Relaxed structures: F-43m BeSe(110) on I-42d CuInSe2(101)

6 cells of BeSe(110) on 3 of CuInSe2(101), with [1-10] along [1-3-1]; the film is strained by +2.7% and −2.8% in the plane and +0.1% along its normal. The learned potential PET-MAD placed the film on the substrate, for up to three pairs of terminations. DFT then relaxed up to 6 Å on each side of the interface, with the rest of the substrate held and the rest of the film rigid, and the same atoms of each slab alone.

The interface (60 Be, 30 Cu, 30 In and 120 Se atoms), relaxed in r2SCAN+rVV10:
240
Lattice="8.6791 6.4874 0 -8.6791 6.4874 0 0 0 57.6" pbc="T T F"
Se -4.401 5.8 7.242
Se 1.385 5.8 7.242
Se 7.171 5.8 7.242
Se -1.185 3.359 8.41
Se -4.078 9.846 8.41
Se 1.708 9.846 8.41
In -5.349 7.661 8.617
In 0.437 7.661 8.617
In 6.223 7.661 8.617
In -2.87 5.156 9.184
In 2.916 5.156 9.184
In 0.023 11.643 9.184
Se -7.359 7.267 10.145
Se -1.573 7.267 10.145
Se 4.214 7.267 10.145
Cu -0.144 2.715 10.467
Cu -3.037 9.202 10.467
Cu 2.749 9.202 10.467
Se -4.494 4.567 11.179
Se 1.292 4.567 11.179
Se -1.601 11.055 11.179
Cu -5.768 6.517 11.808
Cu 0.018 6.517 11.808
Cu 5.804 6.517 11.808
Se -1.458 1.921 12.336
Se -4.351 8.408 12.336
Se 1.434 8.408 12.336
In -2.893 3.944 13.13
In 2.893 3.944 13.13
In 0 10.431 13.13
Se -7.058 5.888 13.778
Se -1.272 5.888 13.778
Se 4.514 5.888 13.778
In 0 1.345 14.425
In -2.893 7.833 14.425
In 2.893 7.833 14.425
Se -4.34 3.368 15.229
Se 1.446 3.368 15.229
Se -1.446 9.855 15.229
Cu -5.786 5.234 15.72
Cu 0 5.234 15.72
Cu 5.786 5.234 15.72
Se -4.514 7.178 16.367
Se 1.272 7.178 16.367
Se 7.058 7.178 16.367
Cu -2.893 2.635 17.015
Cu 2.893 2.635 17.015
Cu 0 9.123 17.015
Se -1.447 4.502 17.506
Se 4.34 4.502 17.506
Se 1.446 10.989 17.506
In 0 0.037 18.309
In -2.893 6.524 18.309
In 2.893 6.524 18.309
Se 1.621 1.981 18.957
Se -1.272 8.469 18.957
Se 4.514 8.469 18.957
In 0 3.926 19.604
In -2.893 10.413 19.604
In 2.893 10.413 19.604
Se -4.34 5.948 20.408
Se 1.447 5.948 20.408
Se 7.233 5.948 20.408
Cu -5.786 7.814 20.899
Cu 0 7.814 20.899
Cu 5.786 7.814 20.899
Se -1.621 3.271 21.546
Se 4.165 3.271 21.546
Se 1.272 9.759 21.546
Cu -2.893 5.216 22.194
Cu 2.893 5.216 22.194
Cu 0 11.703 22.194
Se -7.233 7.082 22.685
Se -1.446 7.082 22.685
Se 4.339 7.082 22.685
In 0 2.617 23.488
In -2.893 9.104 23.488
In 2.893 9.104 23.488
Se -4.165 4.561 24.136
Se 1.621 4.561 24.136
Se -1.272 11.049 24.136
In -5.786 6.506 24.783
In 0 6.506 24.783
In 5.786 6.506 24.783
Se -1.446 2.041 25.587
Se -4.339 8.528 25.587
Se 1.447 8.528 25.587
Cu -2.893 3.907 26.078
Cu 2.893 3.907 26.078
Cu 0 10.395 26.078
Se -7.407 5.852 26.725
Se -1.621 5.852 26.725
Se 4.165 5.851 26.725
Cu 3.018 7.89 27.319
Cu -0.056 1.257 27.399
Cu -2.957 7.758 27.406
Se 1.241 3.258 27.767
Se -1.453 9.611 27.834
Se -4.11 3.085 28.004
In -5.593 5.153 28.566
In 5.723 5.087 28.658
In -0.067 5.312 28.714
Se 1.629 7.246 29.213
Se -4.485 7.423 29.318
Se 7.566 6.789 29.365
In 0.185 9.31 29.826
In 2.283 2.587 30.05
In -2.337 2.557 30.14
Se -1.999 5.247 30.442
Se 3.927 4.582 30.506
Cu 3.267 6.864 30.784
Se 1.859 11.05 30.833
Cu -2.73 7.569 30.851
Cu -0.104 12.424 31.409
Se 0.137 2.802 31.609
Cu 3.055 9.242 31.822
Cu -3.172 10.082 31.841
Se 4.969 7.844 31.996
Se -1.212 8.96 31.955
Cu -0.412 4.997 32.177
Se 8.003 6.499 33.693
Be 0.247 2.056 33.758
Se -3.633 4.398 33.793
Be 5.787 6.656 33.828
Se 2.425 2.108 33.853
Be -0.148 8.555 33.932
Se 2.034 8.706 33.921
Se 5.056 4.53 33.969
Se -0.683 6.398 34.003
Be 2.992 10.619 34.323
Be 3.023 4.09 34.356
Be -2.79 6.258 34.381
Se -0.678 3.216 35.593
Be -2.895 3.313 35.635
Be -0.066 11.936 35.596
Se -6.542 5.496 35.734
Be -5.775 7.622 35.734
Be 2.867 7.616 35.687
Se 5.065 7.675 35.677
Se -0.751 9.786 35.685
Be -2.914 9.859 35.731
Be -0.024 5.34 35.79
Se 2.154 5.464 35.761
Se -3.587 7.672 35.778
Be -0.042 2.192 37.487
Se 2.165 2.215 37.544
Be -5.808 4.367 37.542
Se -3.598 4.378 37.512
Se 7.95 6.527 37.483
Be 5.755 6.561 37.509
Be -0.028 8.698 37.518
Se 2.172 8.703 37.527
Be 2.871 4.357 37.569
Se 5.06 4.403 37.561
Be -2.901 6.523 37.571
Se -0.713 6.529 37.555
Be -2.92 3.29 39.349
Se -0.722 3.3 39.349
Se -6.508 5.462 39.349
Be -0.027 5.453 39.349
Se 2.171 5.462 39.349
Be -5.813 7.615 39.349
Se -3.615 7.625 39.349
Be 2.866 7.615 39.349
Se 5.064 7.625 39.349
Be -2.92 9.778 39.349
Se -0.722 9.787 39.349
Be -0.027 11.94 39.349
Be -0.027 2.209 41.173
Se 2.171 2.218 41.172
Be -5.813 4.372 41.173
Se -3.615 4.381 41.172
Be 2.866 4.372 41.173
Se 5.064 4.381 41.172
Be -2.92 6.534 41.173
Se -0.722 6.543 41.172
Be 5.759 6.534 41.173
Se 7.957 6.543 41.172
Be -0.027 8.697 41.173
Se 2.171 8.706 41.172
Be -2.92 3.29 42.997
Se -0.722 3.3 42.996
Se -6.508 5.462 42.996
Be -0.027 5.453 42.997
Se 2.171 5.462 42.996
Be -5.813 7.615 42.997
Se -3.615 7.625 42.996
Be 2.866 7.615 42.997
Se 5.064 7.625 42.996
Be -2.92 9.778 42.997
Se -0.722 9.787 42.996
Be -0.027 11.94 42.997
Be -0.027 2.209 44.821
Se 2.171 2.218 44.82
Be -5.813 4.372 44.821
Se -3.615 4.381 44.82
Be 2.866 4.372 44.821
Se 5.064 4.381 44.82
Be -2.92 6.534 44.821
Se -0.722 6.543 44.82
Be 5.759 6.534 44.821
Se 7.957 6.543 44.82
Be -0.027 8.697 44.821
Se 2.171 8.706 44.82
Be -2.918 3.284 46.619
Se -0.718 3.293 46.64
Be -0.025 5.446 46.619
Se -6.504 5.456 46.64
Se 2.175 5.456 46.64
Be -5.811 7.609 46.619
Se -3.611 7.618 46.64
Be 2.868 7.609 46.619
Se 5.068 7.618 46.64
Be -2.918 9.771 46.619
Se -0.718 9.781 46.64
Be -0.025 11.934 46.619
Se 2.171 2.225 48.447
Se -3.615 4.388 48.447
Se 5.064 4.388 48.447
Se -0.722 6.55 48.447
Se 7.957 6.55 48.447
Se 2.171 8.713 48.447
Be -0.028 2.221 48.509
Be -5.814 4.383 48.509
Be 2.865 4.383 48.509
Be -2.921 6.546 48.509
Be 5.758 6.546 48.509
Be -0.028 8.708 48.509
Be -2.707 2.983 49.83
Be 0.186 5.145 49.83
Be -5.6 7.308 49.83
Be 3.079 7.308 49.83
Be -2.707 9.47 49.83
Be 0.186 11.633 49.83
Se -0.666 3.245 50.382
Se -6.452 5.407 50.382
Se 2.227 5.407 50.382
Se -3.559 7.57 50.382
Se 5.12 7.57 50.382
Se -0.666 9.732 50.382

The strained slab of F-43m BeSe(110) alone (60 Be and 60 Se atoms), relaxed in r2SCAN+rVV10:
120
Lattice="8.6791 6.4874 0 -8.6791 6.4874 0 0 0 30.24" pbc="T T F"
Se 2.225 2.161 6.824
Se -3.56 4.323 6.822
Se 5.118 4.324 6.823
Se -0.667 6.486 6.825
Se 8.012 6.484 6.822
Se 2.225 8.649 6.823
Be 0.181 1.9 7.376
Be 3.073 4.063 7.377
Be -2.712 6.227 7.377
Be 5.967 6.225 7.376
Be 0.179 8.389 7.376
Be 3.074 10.551 7.376
Be -2.92 3.302 8.696
Be -0.028 5.465 8.697
Be -5.814 7.627 8.697
Be 2.865 7.627 8.696
Be -2.922 9.79 8.697
Be -0.027 11.952 8.697
Se -0.723 3.307 8.759
Se -6.508 5.468 8.76
Se 2.17 5.468 8.76
Se -3.616 7.63 8.76
Se 5.063 7.632 8.759
Se -0.723 9.793 8.76
Be -0.026 2.207 10.585
Se 2.174 2.215 10.563
Be -5.811 4.369 10.586
Se -3.61 4.377 10.564
Be 2.867 4.37 10.586
Se 5.067 4.378 10.565
Be -2.918 6.532 10.587
Se -0.718 6.54 10.564
Be 5.76 6.532 10.586
Se 7.96 6.54 10.564
Be -0.025 8.695 10.587
Se 2.174 8.702 10.563
Be -2.921 3.296 12.385
Se -0.723 3.305 12.384
Se -6.509 5.468 12.384
Be -0.027 5.459 12.385
Se 2.17 5.468 12.384
Be -5.814 7.621 12.385
Se -3.616 7.63 12.384
Be 2.866 7.621 12.385
Se 5.063 7.63 12.384
Be -2.921 9.783 12.385
Se -0.723 9.793 12.384
Be -0.027 11.946 12.385
Be -0.027 2.215 14.209
Se 2.17 2.224 14.208
Be -5.813 4.377 14.209
Se -3.616 4.387 14.208
Be 2.866 4.377 14.209
Se 5.063 4.386 14.208
Be -2.921 6.54 14.209
Se -0.723 6.549 14.208
Be 5.759 6.54 14.209
Se 7.956 6.549 14.208
Be -0.027 8.702 14.209
Se 2.17 8.711 14.208
Be -2.921 3.296 16.033
Se -0.723 3.305 16.032
Se -6.509 5.468 16.032
Be -0.027 5.459 16.033
Se 2.17 5.468 16.032
Be -5.814 7.621 16.033
Se -3.616 7.63 16.032
Be 2.866 7.621 16.033
Se 5.063 7.63 16.032
Be -2.921 9.783 16.033
Se -0.723 9.793 16.032
Be -0.027 11.946 16.033
Be -0.027 2.215 17.857
Se 2.17 2.224 17.856
Be -5.813 4.377 17.857
Se -3.616 4.387 17.856
Be 2.866 4.377 17.857
Se 5.063 4.386 17.856
Be -2.921 6.54 17.857
Se -0.723 6.549 17.856
Be 5.759 6.54 17.857
Se 7.956 6.549 17.856
Be -0.027 8.702 17.857
Se 2.17 8.711 17.856
Be -2.918 3.289 19.655
Se -0.719 3.299 19.676
Se -6.505 5.462 19.676
Be -0.025 5.452 19.655
Se 2.174 5.462 19.676
Be -5.811 7.614 19.655
Se -3.612 7.624 19.676
Be 2.868 7.614 19.655
Se 5.067 7.624 19.676
Be -2.918 9.777 19.655
Se -0.719 9.787 19.676
Be -0.025 11.939 19.655
Be -0.029 2.227 21.545
Se 2.17 2.231 21.483
Be -5.815 4.389 21.545
Se -3.616 4.393 21.483
Be 2.864 4.389 21.545
Se 5.063 4.393 21.483
Be -2.922 6.551 21.545
Se -0.723 6.556 21.483
Be 5.757 6.551 21.545
Se 7.956 6.556 21.483
Be -0.029 8.714 21.545
Se 2.17 8.718 21.483
Be -2.708 2.989 22.866
Be 0.185 5.151 22.866
Be -5.601 7.314 22.866
Be 3.078 7.314 22.866
Be -2.708 9.476 22.866
Be 0.185 11.638 22.866
Se -0.666 3.25 23.418
Se -6.452 5.413 23.418
Se 2.227 5.413 23.418
Se -3.559 7.575 23.418
Se 5.12 7.575 23.418
Se -0.666 9.738 23.418

The interface (60 Be, 30 Cu, 30 In and 120 Se atoms), relaxed in r2SCAN+rVV10:
240
Lattice="8.6791 6.4874 0 -8.6791 6.4874 0 0 0 57.6" pbc="T T F"
Se 1.609 2.059 7.053
Se -1.284 8.546 7.053
Se 4.502 8.546 7.053
Cu 0.001 0.68 7.827
Cu -2.892 7.167 7.827
Cu 2.894 7.167 7.827
Cu 0.295 3.376 8.422
Cu -2.598 9.863 8.422
Cu 3.188 9.863 8.422
Se -4.482 5.729 8.601
Se 1.304 5.729 8.601
Se 7.09 5.729 8.601
In -5.903 7.874 9.245
In -0.117 7.874 9.245
In 5.669 7.874 9.245
Se -1.355 3.284 10.06
Se -4.248 9.772 10.06
Se 1.538 9.772 10.06
In -2.915 5.309 10.649
In 2.871 5.309 10.649
In -0.022 11.796 10.649
Se -7.224 7.289 11.451
Se -1.438 7.289 11.451
Se 4.348 7.289 11.451
Cu 0 2.654 11.943
Cu -2.893 9.141 11.943
Cu 2.893 9.141 11.943
Se -4.514 4.598 12.59
Se 1.272 4.598 12.59
Se -1.621 11.085 12.59
Cu -5.786 6.542 13.238
Cu 0 6.542 13.238
Cu 5.786 6.542 13.238
Se -1.446 1.922 13.729
Se -4.34 8.409 13.729
Se 1.446 8.409 13.729
In -2.893 3.944 14.532
In 2.893 3.944 14.532
In 0 10.431 14.532
Se -7.058 5.888 15.18
Se -1.272 5.888 15.18
Se 4.514 5.888 15.18
In 0 1.345 15.827
In -2.893 7.833 15.827
In 2.893 7.833 15.827
Se -4.34 3.368 16.631
Se 1.446 3.368 16.631
Se -1.446 9.855 16.631
Cu -5.786 5.234 17.122
Cu 0 5.234 17.122
Cu 5.786 5.234 17.122
Se -4.514 7.178 17.769
Se 1.272 7.178 17.769
Se 7.058 7.178 17.769
Cu -2.893 2.635 18.417
Cu 2.893 2.635 18.417
Cu 0 9.123 18.417
Se -1.447 4.502 18.907
Se 4.34 4.502 18.907
Se 1.446 10.989 18.907
In 0 0.037 19.711
In -2.893 6.524 19.711
In 2.893 6.524 19.711
Se 1.621 1.981 20.359
Se -1.272 8.469 20.359
Se 4.514 8.469 20.359
In 0 3.926 21.006
In -2.893 10.413 21.006
In 2.893 10.413 21.006
Se -4.34 5.948 21.81
Se 1.447 5.948 21.81
Se 7.233 5.948 21.81
Cu -5.786 7.814 22.301
Cu 0 7.814 22.301
Cu 5.786 7.814 22.301
Se -1.621 3.271 22.948
Se 4.165 3.271 22.948
Se 1.272 9.759 22.948
Cu -2.893 5.216 23.595
Cu 2.893 5.216 23.595
Cu 0 11.703 23.595
Se -7.233 7.082 24.086
Se -1.446 7.082 24.086
Se 4.339 7.082 24.086
In 0 2.617 24.89
In -2.893 9.104 24.89
In 2.893 9.104 24.89
Se -4.165 4.561 25.538
Se 1.621 4.561 25.538
Se -1.272 11.049 25.538
In -5.786 6.506 26.185
In 0 6.506 26.185
In 5.786 6.506 26.185
Se 1.346 8.614 26.933
Se -1.448 2.012 26.988
Se -4.297 8.503 27.003
Cu 2.838 3.815 27.488
Cu -2.825 3.956 27.47
Cu -0.125 10.467 27.613
Se 4.121 5.786 28.104
Se -1.555 5.896 28.082
Se -7.373 5.857 28.191
Cu 2.805 7.719 28.578
Cu -2.842 7.826 28.808
Cu -0.255 1.18 28.948
Se 4.302 9.594 29.103
Se 1.371 2.945 29.212
Se -1.567 9.806 29.474
In 0.346 5.293 29.856
In -5.533 5.258 29.984
In 5.442 5.242 30.324
In -2.256 2.88 30.526
Se 1.703 7.342 30.643
Se -3.935 7.106 30.804
Se 7.29 7.008 30.97
In 0.25 9.339 31.289
In 2.797 2.18 31.355
Se -1.438 4.982 31.605
Se 3.237 4.661 31.806
Se 1.727 11.297 32.101
Se -0.469 2.861 34.045
Be -5.662 5.103 34.03
Be 3.397 5.192 34.019
Se -6.246 7.341 33.994
Se 2.547 7.255 34.026
Se -0.498 9.149 33.991
Se -3.474 5.003 34.054
Se 5.581 5.095 34.094
Be 0.362 0.979 34.519
Be 0.496 7.28 34.501
Be -2.522 9.596 34.535
Be -2.532 3.141 34.565
Se 2.478 3.999 35.796
Be -2.736 6.046 35.842
Be 0.277 3.898 35.854
Se -0.502 6.017 35.91
Be 6.072 6.1 35.947
Se -3.385 8.223 35.927
Be 3.108 8.254 35.882
Be -5.571 8.361 35.862
Be 0.253 10.401 35.87
Se 2.403 10.422 35.854
Se -0.418 12.549 35.949
Se 5.31 8.226 35.962
Se -0.44 2.847 37.725
Be -2.648 2.862 37.748
Be -5.569 5.021 37.694
Se -3.366 5.005 37.73
Be 3.118 5.024 37.687
Se 5.323 5.006 37.742
Se -6.23 7.194 37.698
Be 0.222 7.157 37.723
Se 2.417 7.176 37.728
Be -2.673 9.346 37.742
Se -0.474 9.319 37.696
Be 0.264 0.702 37.76
Be 0.231 3.934 39.54
Se 2.429 3.925 39.54
Be -2.662 6.096 39.54
Se -0.464 6.087 39.54
Be 6.017 6.096 39.54
Se -3.357 8.249 39.54
Se 5.322 8.249 39.54
Be -5.555 8.259 39.54
Be 3.124 8.259 39.54
Be 0.231 10.421 39.54
Se 2.429 10.412 39.54
Se -0.464 12.574 39.54
Be 0.231 0.69 41.364
Se -0.464 2.843 41.364
Be -2.662 2.853 41.364
Be -5.555 5.015 41.364
Se -3.357 5.006 41.364
Be 3.124 5.015 41.364
Se 5.322 5.006 41.364
Se -6.25 7.168 41.364
Be 0.231 7.177 41.364
Se 2.429 7.168 41.364
Be -2.662 9.34 41.364
Se -0.464 9.331 41.364
Be 0.231 3.934 43.188
Se 2.429 3.925 43.188
Be -2.662 6.096 43.188
Se -0.464 6.087 43.188
Be 6.017 6.096 43.188
Se -3.357 8.249 43.188
Se 5.322 8.249 43.188
Be -5.555 8.259 43.188
Be 3.124 8.259 43.188
Be 0.231 10.421 43.188
Se 2.429 10.412 43.188
Se -0.464 12.574 43.188
Be 0.231 0.69 45.012
Se -0.464 2.843 45.011
Be -2.662 2.853 45.012
Be -5.555 5.015 45.012
Se -3.357 5.006 45.011
Be 3.124 5.015 45.012
Se 5.322 5.006 45.011
Se -6.25 7.168 45.011
Be 0.231 7.177 45.012
Se 2.429 7.168 45.011
Be -2.662 9.34 45.012
Se -0.464 9.331 45.011
Be 0.233 3.94 46.811
Se 2.433 3.931 46.831
Be -2.66 6.103 46.811
Se -0.46 6.093 46.831
Be 6.019 6.103 46.811
Be -5.553 8.265 46.811
Se -3.353 8.256 46.831
Be 3.126 8.265 46.811
Se 5.326 8.256 46.831
Be 0.233 10.428 46.811
Se 2.433 10.418 46.831
Se -0.46 12.581 46.831
Se -0.464 2.837 48.638
Se -3.357 4.999 48.638
Se 5.322 4.999 48.638
Se -6.25 7.161 48.638
Se 2.429 7.161 48.638
Se -0.464 9.324 48.638
Be 0.23 0.678 48.7
Be -2.663 2.841 48.7
Be -5.556 5.003 48.7
Be 3.123 5.003 48.7
Be 0.23 7.166 48.7
Be -2.663 9.328 48.7
Be 0.444 4.241 50.021
Be -2.449 6.404 50.021
Be 6.23 6.404 50.021
Be -5.342 8.566 50.021
Be 3.337 8.566 50.021
Be 0.444 10.729 50.021
Se 2.485 3.979 50.573
Se -0.408 6.142 50.573
Se -3.301 8.304 50.573
Se 5.378 8.304 50.573
Se 2.485 10.467 50.573
Se -0.408 12.629 50.573
